Relaxed structures: SrCaZnAs2

In SrCaZnAs2, one As atom in 12 (6-fold site) was replaced by Si, S or Sb. All runs used one cell of 30 atoms, in which the atoms and the lattice relaxed.

SrCaZnAs2 (Cmc21), relaxed in r2SCAN:
{"group": "Cmc2_1", "cell": {"a": 4.272, "b": 16.63, "c": 7.063}, "sites": [["As", "4a", 0, 0.0597, 0.978], ["As", "4a", 0, 0.3363, 0.9374], ["Ca", "4a", 0, 0.4743, 0.188], ["Sr", "4a", 0, 0.2975, 0.5004], ["Zn", "4a", 0, 0.0918, 0.3445]]}

SrCaZnAs2 (Cmc21), relaxed in r2SCAN+SOC:
{"group": "Cmc2_1", "cell": {"a": 4.271, "b": 16.629, "c": 7.063}, "sites": [["As", "4a", 0, 0.0597, 0.978], ["As", "4a", 0, 0.3363, 0.9374], ["Ca", "4a", 0, 0.4743, 0.188], ["Sr", "4a", 0, 0.2975, 0.5005], ["Zn", "4a", 0, 0.0918, 0.3444]]}

SrCaZnAs2 (Cmc21), relaxed in HISS+SOC:
{"group": "Cmc2_1", "cell": {"a": 4.268, "b": 16.613, "c": 7.095}, "sites": [["As", "4a", 0, 0.0595, 0.9786], ["As", "4a", 0, 0.3362, 0.9357], ["Ca", "4a", 0, 0.4736, 0.188], ["Sr", "4a", 0, 0.2976, 0.5018], ["Zn", "4a", 0, 0.0919, 0.3444]]}

Si substituting for As (6-fold site) in SrCaZnAs2 (Cmc21), 1 in 12, relaxed in r2SCAN:
30
Lattice="4.2857 -0.0085 -7.0474 -6.4289 8.3037 0.0098 6.4284 8.3033 0.01" pbc="T T T"
Sr 2.14 4.921 -7.027
Sr 6.433 4.91 -7.01
Sr 4.284 13.223 -7.001
As -0.002 7.295 -6.873
As 4.28 7.271 -6.883
As 8.578 7.275 -6.883
As 4.291 2.683 -6.589
As 2.138 10.985 -6.559
Si 6.428 10.989 -6.643
Zn 4.354 9.883 -5.98
Zn 8.504 9.888 -5.983
Zn -0.001 9.815 -5.943
Ca -2.165 7.911 -4.859
Ca 2.16 7.909 -4.859
Ca 6.433 7.913 -4.866
Sr -0.001 3.369 -3.524
Sr 4.282 3.367 -3.504
As 2.142 0.991 -3.353
As -0.008 9.286 -3.357
As 4.293 9.283 -3.351
Sr 2.146 11.652 -3.415
As -2.148 5.601 -3.088
As 2.144 5.604 -3.068
As 0.002 13.9 -3.076
Zn -0.015 6.771 -2.434
Zn 4.3 6.776 -2.43
Zn 2.142 15.087 -2.414
Ca -2.14 8.712 -1.317
Ca 2.141 8.656 -1.342
Ca 6.427 8.712 -1.325

Si substituting for As (6-fold site) in SrCaZnAs2 (Cmc21), 1 in 12, relaxed in PBEsol:
30
Lattice="4.2573 -0.0071 -6.9433 -6.3862 8.2078 0.0081 6.3859 8.2076 0.0083" pbc="T T T"
Sr 2.126 4.861 -6.918
Sr 6.39 4.851 -6.9
Sr 4.256 13.068 -6.891
As -0.002 7.2 -6.761
As 4.252 7.181 -6.77
As 8.521 7.185 -6.77
Si 6.386 10.877 -6.563
As 4.261 2.661 -6.501
As 2.125 10.867 -6.473
Zn -0.001 9.705 -5.865
Zn 4.323 9.764 -5.901
Zn 8.45 9.769 -5.903
Ca -2.148 7.834 -4.789
Ca 2.144 7.831 -4.787
Ca 6.39 7.831 -4.794
Sr -0.001 3.335 -3.475
Sr 4.253 3.333 -3.443
Sr 2.132 11.523 -3.358
As 2.128 0.992 -3.297
As -0.007 9.193 -3.297
As 4.265 9.189 -3.296
As -2.134 5.529 -3.056
As 2.13 5.532 -3.034
As 0.002 13.731 -3.043
Zn -0.014 6.693 -2.404
Zn 4.271 6.698 -2.401
Zn 2.128 14.911 -2.387
Ca 2.128 8.548 -1.321
Ca -2.128 8.598 -1.3
Ca 6.385 8.601 -1.308

Si substituting for As (6-fold site) in SrCaZnAs2 (Cmc21), 1 in 12, relaxed in r2SCAN+SOC:
30
Lattice="4.2808 -0.0083 -7.0499 -6.4216 8.3097 0.0096 6.4212 8.3094 0.0098" pbc="T T T"
Sr 2.137 4.925 -7.031
Sr 6.426 4.915 -7.014
Sr 4.28 13.233 -7.005
As -0.002 7.304 -6.877
As 4.275 7.277 -6.886
As 8.569 7.281 -6.886
As 4.286 2.685 -6.591
As 2.136 10.992 -6.561
Si 6.421 11.001 -6.645
Zn 4.35 9.888 -5.981
Zn 8.493 9.892 -5.984
Zn -0.001 9.821 -5.944
Ca -2.162 7.915 -4.861
Ca 2.157 7.912 -4.86
Ca 6.426 7.916 -4.868
Sr -0.002 3.371 -3.529
Sr 4.277 3.369 -3.507
As 2.14 0.991 -3.356
As -0.008 9.292 -3.36
As 4.288 9.288 -3.354
Sr 2.144 11.66 -3.417
As -2.146 5.606 -3.089
As 2.142 5.607 -3.07
As 0.002 13.91 -3.077
Zn -0.014 6.776 -2.433
Zn 4.295 6.781 -2.429
Zn 2.139 15.1 -2.415
Ca -2.137 8.72 -1.317
Ca 2.139 8.667 -1.34
Ca 6.419 8.722 -1.325

Si substituting for As (6-fold site) in SrCaZnAs2 (Cmc21), 1 in 12, relaxed in HSE06:
30
Lattice="4.2992 -0.009 -7.0434 -6.4498 8.3554 0.01 6.4479 8.3539 0.01" pbc="T T T"
Sr 2.14 4.96 -7.009
Sr 6.453 4.956 -6.997
Sr 4.301 13.311 -6.992
As 4.289 7.318 -6.872
As 8.609 7.321 -6.878
As -0.001 7.354 -6.87
As 4.304 2.715 -6.6
As 2.143 11.067 -6.571
Si 6.447 11.077 -6.61
Zn -0.003 9.886 -5.957
Zn 4.355 9.932 -5.996
Zn 8.538 9.935 -5.998
Ca 6.452 7.963 -4.86
Ca -2.167 7.955 -4.85
Ca 2.16 7.953 -4.848
Sr -0.002 3.381 -3.492
Sr 4.294 3.377 -3.5
As 2.15 0.994 -3.356
As -0.005 9.344 -3.35
Sr 2.153 11.716 -3.433
As 4.304 9.341 -3.345
As -2.156 5.623 -3.09
As 2.15 5.626 -3.072
As 0.002 13.973 -3.087
Zn -0.013 6.805 -2.436
Zn 4.313 6.808 -2.436
Zn 2.148 15.17 -2.424
Ca 2.146 8.72 -1.321
Ca -2.146 8.767 -1.31
Ca 6.448 8.765 -1.317

S substituting for As (6-fold site) in SrCaZnAs2 (Cmc21), 1 in 12, relaxed in r2SCAN:
30
Lattice="4.3069 0.0192 -7.0722 -6.4609 8.214 -0.023 6.4591 8.2127 -0.0234" pbc="T T T"
As 0.001 7.201 -6.929
As 4.32 7.271 -6.921
As 8.598 7.258 -6.928
As 2.143 10.916 -6.716
As 4.317 2.697 -6.63
S 6.455 10.853 -6.533
Zn 0.004 9.748 -6.009
Zn 4.207 9.727 -5.971
Zn 8.71 9.711 -5.953
Ca -2.12 7.785 -4.882
Ca 2.128 7.792 -4.88
Ca 6.452 7.803 -4.876
Sr 2.149 11.602 -3.734
Sr 0.002 3.341 -3.571
Sr 4.305 3.34 -3.561
As 2.149 1.004 -3.383
As 0.017 9.238 -3.387
As 4.292 9.252 -3.396
As -2.14 5.538 -3.077
As 2.148 5.534 -3.111
As -0.012 13.759 -3.118
Zn 4.28 6.728 -2.453
Zn 2.149 14.909 -2.486
Zn 0.028 6.734 -2.448
Ca -2.161 8.602 -1.38
Ca 6.465 8.615 -1.365
Ca 2.155 8.73 -1.328
Sr 0.011 13.067 -0.08
Sr -2.154 4.847 -0.018
Sr 2.141 4.896 -0.05

S substituting for As (6-fold site) in SrCaZnAs2 (Cmc21), 1 in 12, relaxed in PBEsol:
30
Lattice="4.2729 0.019 -6.9759 -6.4095 8.1259 -0.0225 6.4079 8.1247 -0.0232" pbc="T T T"
Sr 2.128 4.809 -6.986
As 0.002 7.12 -6.827
As 4.285 7.181 -6.82
As 8.53 7.168 -6.824
As 4.281 2.681 -6.552
As 2.127 10.812 -6.644
S 6.405 10.734 -6.433
Zn 0.005 9.642 -5.932
Zn 4.185 9.629 -5.896
Zn 8.628 9.613 -5.878
Ca -2.107 7.71 -4.815
Ca 2.116 7.718 -4.815
Ca 6.4 7.729 -4.808
Sr 2.132 11.483 -3.688
Sr 0.001 3.306 -3.504
Sr 4.271 3.306 -3.509
As 2.133 1.004 -3.322
As 0.018 9.152 -3.335
As 4.256 9.163 -3.337
As 2.132 5.462 -3.083
As -0.013 13.601 -3.085
As -2.123 5.469 -3.042
Zn 2.131 14.749 -2.461
Zn 0.03 6.658 -2.423
Zn 4.244 6.652 -2.426
Ca -2.14 8.499 -1.361
Ca 6.41 8.512 -1.344
Ca 2.138 8.632 -1.308
Sr 0.019 12.922 -0.074
Sr 2.124 4.843 -0.048

S substituting for As (6-fold site) in SrCaZnAs2 (Cmc21), 1 in 12, relaxed in r2SCAN+SOC:
30
Lattice="4.3067 0.0188 -7.0731 -6.4604 8.2153 -0.0224 6.4587 8.2139 -0.0231" pbc="T T T"
As 0.002 7.202 -6.929
As 4.319 7.272 -6.922
As 8.598 7.259 -6.928
As 2.143 10.917 -6.718
As 4.316 2.697 -6.63
S 6.455 10.853 -6.532
Zn 0.004 9.75 -6.01
Zn 4.208 9.728 -5.972
Zn 8.708 9.712 -5.953
Ca -2.12 7.786 -4.882
Ca 2.128 7.793 -4.881
Ca 6.452 7.803 -4.876
Sr 2.149 11.604 -3.736
Sr 0.002 3.341 -3.571
Sr 4.305 3.34 -3.561
As 2.149 1.004 -3.383
As 0.018 9.24 -3.388
As 4.291 9.253 -3.396
As -2.14 5.539 -3.077
As 2.148 5.535 -3.111
As -0.012 13.761 -3.117
Zn 4.28 6.728 -2.452
Zn 2.149 14.911 -2.485
Zn 0.028 6.734 -2.448
Ca -2.161 8.603 -1.379
Ca 6.464 8.616 -1.365
Ca 2.155 8.731 -1.328
Sr 0.011 13.07 -0.078
Sr -2.155 4.848 -0.018
Sr 2.14 4.897 -0.05

S substituting for As (6-fold site) in SrCaZnAs2 (Cmc21), 1 in 12, relaxed in HSE06:
30
Lattice="4.3218 0.0154 -7.0919 -6.4819 8.2387 -0.0178 6.4808 8.2379 -0.0194" pbc="T T T"
As 0.003 7.222 -6.943
As 4.338 7.288 -6.935
As 8.623 7.276 -6.941
As 4.325 2.712 -6.651
As 2.155 10.957 -6.738
S 6.483 10.888 -6.539
Zn 8.731 9.734 -5.97
Zn 0.005 9.775 -6.026
Zn 4.227 9.751 -5.987
Ca -2.127 7.805 -4.887
Ca 2.137 7.811 -4.887
Ca 6.474 7.816 -4.88
Sr 2.157 11.634 -3.745
Sr 0.001 3.341 -3.566
Sr 4.323 3.342 -3.564
As 2.155 1.006 -3.385
As 0.02 9.267 -3.39
As 4.305 9.281 -3.397
As -2.146 5.545 -3.082
As 2.155 5.537 -3.122
As -0.012 13.79 -3.111
Zn 0.031 6.742 -2.455
Zn 4.292 6.737 -2.461
Zn 2.156 14.945 -2.488
Ca -2.164 8.631 -1.377
Ca 6.483 8.644 -1.361
Ca 2.162 8.763 -1.323
Sr 2.147 4.919 -0.056
Sr 0.013 13.122 -0.072
Sr -2.16 4.878 -0.02

Sb substituting for As (6-fold site) in SrCaZnAs2 (Cmc21), 1 in 12, relaxed in r2SCAN:
30
Lattice="4.3003 -0.0104 -7.0374 -6.4501 8.4029 0.0125 6.4502 8.403 0.0121" pbc="T T T"
Sr 6.463 5 -6.959
Sr 2.217 5.072 -7.022
Sr 4.22 13.464 -7.015
As -0.002 7.4 -6.881
As 4.291 7.392 -6.866
As 8.613 7.397 -6.873
Sb 6.449 11.181 -6.673
As 4.322 2.746 -6.631
As 2.129 11.144 -6.569
Zn -0.004 9.943 -5.943
Zn 4.223 9.91 -5.911
Zn 8.682 9.915 -5.93
Ca -2.133 7.96 -4.824
Ca 2.124 7.963 -4.828
Ca 6.459 8.009 -4.847
Sr 4.297 3.396 -3.514
As 2.164 0.994 -3.37
Sr 0.005 3.405 -3.409
As -0.012 9.387 -3.358
As 4.299 9.377 -3.356
Sr 2.149 11.769 -3.419
As -2.158 5.641 -3.088
As 0.007 14.057 -3.102
As 2.151 5.661 -3.041
Zn -0.034 6.845 -2.419
Zn 4.329 6.847 -2.444
Zn 2.156 15.255 -2.405
Ca 2.148 8.694 -1.37
Ca -2.155 8.846 -1.306
Ca 6.459 8.818 -1.319

Sb substituting for As (6-fold site) in SrCaZnAs2 (Cmc21), 1 in 12, relaxed in PBEsol:
30
Lattice="4.2708 -0.0111 -6.9358 -6.406 8.3101 0.0132 6.4061 8.3102 0.0129" pbc="T T T"
Sr 2.206 5.012 -6.912
Sr 4.188 13.311 -6.907
Sr 6.417 4.942 -6.85
As -0.002 7.305 -6.769
As 4.263 7.303 -6.754
As 8.552 7.308 -6.763
Sb 6.405 11.069 -6.587
As 4.293 2.725 -6.546
As 2.114 11.03 -6.487
Zn -0.005 9.83 -5.864
Zn 8.622 9.807 -5.852
Zn 4.195 9.801 -5.835
Ca -2.12 7.883 -4.752
Ca 2.111 7.885 -4.755
Ca 6.414 7.931 -4.774
Sr 4.268 3.36 -3.454
Sr 0.005 3.37 -3.354
Sr 2.134 11.643 -3.368
As 2.149 0.99 -3.311
As -0.011 9.292 -3.297
As 4.269 9.284 -3.295
As -2.144 5.566 -3.053
As 0.008 13.89 -3.067
As 2.137 5.587 -3.005
Zn -0.033 6.768 -2.392
Zn 4.299 6.77 -2.414
Zn 2.141 15.084 -2.377
Ca 2.133 8.591 -1.346
Ca -2.142 8.735 -1.285
Ca 6.416 8.709 -1.298

Sb substituting for As (6-fold site) in SrCaZnAs2 (Cmc21), 1 in 12, relaxed in r2SCAN+SOC:
30
Lattice="4.3002 -0.0104 -7.0374 -6.4499 8.4025 0.0125 6.45 8.4026 0.0121" pbc="T T T"
Sr 6.462 4.999 -6.959
Sr 2.217 5.072 -7.022
Sr 4.22 13.463 -7.016
As -0.002 7.399 -6.881
As 4.291 7.392 -6.866
As 8.612 7.397 -6.873
Sb 6.449 11.181 -6.673
As 4.322 2.746 -6.631
As 2.129 11.143 -6.569
Zn -0.004 9.942 -5.943
Zn 4.223 9.909 -5.911
Zn 8.682 9.915 -5.93
Ca -2.133 7.96 -4.824
Ca 2.124 7.963 -4.828
Ca 6.459 8.008 -4.847
Sr 4.297 3.395 -3.514
As 2.164 0.994 -3.37
Sr 0.005 3.404 -3.409
As -0.012 9.386 -3.358
As 4.299 9.377 -3.356
Sr 2.149 11.769 -3.419
As -2.157 5.641 -3.088
As 0.007 14.056 -3.102
As 2.151 5.66 -3.042
Zn -0.034 6.845 -2.419
Zn 4.328 6.846 -2.444
Zn 2.156 15.254 -2.405
Ca 2.147 8.695 -1.37
Ca -2.156 8.846 -1.306
Ca 6.459 8.817 -1.319

Sb substituting for As (6-fold site) in SrCaZnAs2 (Cmc21), 1 in 12, relaxed in HSE06:
30
Lattice="4.3125 -0.0105 -7.0607 -6.4686 8.4217 0.0124 6.4686 8.4217 0.0123" pbc="T T T"
Sr 2.223 5.087 -7.051
Sr 6.481 5.017 -6.985
As -0.002 7.415 -6.9
As 4.302 7.407 -6.884
As 8.638 7.412 -6.892
As 4.334 2.763 -6.656
Sb 6.467 11.216 -6.699
As 2.135 11.18 -6.592
Zn 8.707 9.946 -5.953
Zn -0.005 9.974 -5.965
Zn 4.236 9.941 -5.933
Ca 6.477 8.023 -4.859
Ca -2.14 7.972 -4.836
Ca 2.13 7.976 -4.839
Sr 4.31 3.398 -3.53
As 2.17 0.998 -3.378
Sr 0.005 3.406 -3.426
As -0.013 9.408 -3.365
As 4.312 9.399 -3.362
Sr 2.154 11.788 -3.432
As -2.163 5.642 -3.1
As 2.157 5.664 -3.051
As 0.007 14.078 -3.115
Zn 4.341 6.854 -2.456
Zn -0.035 6.852 -2.43
Zn 2.163 15.278 -2.415
Ca 2.154 8.719 -1.368
Ca 6.479 8.842 -1.319
Ca -2.163 8.872 -1.306
Sr -0.08 13.508 0.018

Sb substituting for As (6-fold site) in SrCaZnAs2 (Cmc21), 1 in 12, relaxed in HISS+SOC:
30
Lattice="4.297 -0.0103 -7.0659 -6.4454 8.3955 0.0123 6.4454 8.3955 0.0121" pbc="T T T"
Sr 6.458 4.997 -6.996
As -0.002 7.397 -6.913
As 4.286 7.388 -6.897
As 8.607 7.394 -6.905
Sb 6.444 11.174 -6.692
As 4.319 2.746 -6.647
As 2.127 11.137 -6.581
Zn -0.005 9.937 -5.966
Zn 8.676 9.909 -5.955
Zn 4.22 9.904 -5.934
Ca 6.454 7.99 -4.867
Ca -2.132 7.94 -4.844
Ca 2.122 7.944 -4.847
Sr 4.294 3.392 -3.538
As 2.163 0.991 -3.389
Sr 0.005 3.4 -3.433
As -0.013 9.374 -3.375
As 4.296 9.365 -3.374
Sr 2.147 11.755 -3.435
As -2.155 5.634 -3.088
As 0.007 14.043 -3.103
As 2.149 5.655 -3.04
Zn 4.325 6.839 -2.454
Zn -0.035 6.838 -2.428
Zn 2.155 15.237 -2.414
Ca 2.146 8.697 -1.375
Ca 6.455 8.822 -1.325
Ca -2.155 8.853 -1.311
Sr -2.082 5.079 0.004
Sr -0.08 13.462 0.013
